Relaxed structures from a DFT study of gaseous Ru(CO)4(SMe2); name: tetracarbonyl(dimethyl sulfide)ruthenium

They can include metastable forms and fragments. An ion may have rearranged or come apart. Learned potentials proposed many of the starting structures.

The neutral form of Ru(CO)4(SMe2) (6 C, 6 H, 4 O, 1 Ru and 1 S atoms, singlet), relaxed in ωB97X-D3(BJ):
18
pbc="F F F"
Ru 1.131 0.15 -0.674
C 0.415 0.523 -2.439
O -0.012 0.743 -3.479
C 1.905 -1.608 -0.401
O 2.361 -2.647 -0.237
C 2.818 0.88 -1.141
O 3.834 1.324 -1.416
C 0.95 1.412 0.779
O 0.811 2.149 1.65
C -0.951 -1.222 1.645
S -1.004 -0.783 -0.093
C -2.188 0.562 -0.035
H -1.939 -1.589 1.96
H -0.21 -2.024 1.752
H -0.645 -0.361 2.254
H -3.164 0.177 0.293
H -1.839 1.358 0.637
H -2.273 0.96 -1.054

The cation of Ru(CO)4(SMe2) (6 C, 6 H, 4 O, 1 Ru and 1 S atoms, charge +1, doublet), relaxed in ωB97X-D3(BJ):
18
pbc="F F F"
Ru 0.968 0.863 -0.06
C 0.586 0.089 -1.834
O 0.361 -0.386 -2.835
C 2.287 -0.496 0.469
O 3.061 -1.268 0.761
C 2.266 2.092 -0.843
O 3.029 2.792 -1.295
C 1.034 1.867 1.658
O 1.076 2.413 2.644
C -2.366 0.271 -0.065
S -0.933 -0.293 0.859
C -0.859 -2.017 0.369
H -3.255 -0.242 0.328
H -2.467 1.351 0.109
H -2.254 0.072 -1.139
H -1.767 -2.517 0.735
H -0.782 -2.126 -0.721
H 0.016 -2.465 0.858

The anion of Ru(CO)4(SMe2) (6 C, 6 H, 4 O, 1 Ru and 1 S atoms, charge -1, doublet), relaxed in ωB97X-D3(BJ):
18
pbc="F F F"
Ru 1.642 0.259 -0.586
C 0.786 0.26 -2.304
O 0.312 0.309 -3.363
C 2.619 -1.31 -0.061
O 3.263 -2.225 0.247
C 3.103 1.324 -1.042
O 4.011 1.986 -1.326
C 0.929 1.386 0.788
O 0.521 2.099 1.61
C -1.323 -1.515 1.31
S -2.922 -1.076 0.616
C -2.541 0.581 0.031
H -1.06 -0.856 2.15
H -1.39 -2.552 1.669
H -0.531 -1.444 0.547
H -2.289 1.249 0.868
H -1.695 0.561 -0.672
H -3.435 0.963 -0.482
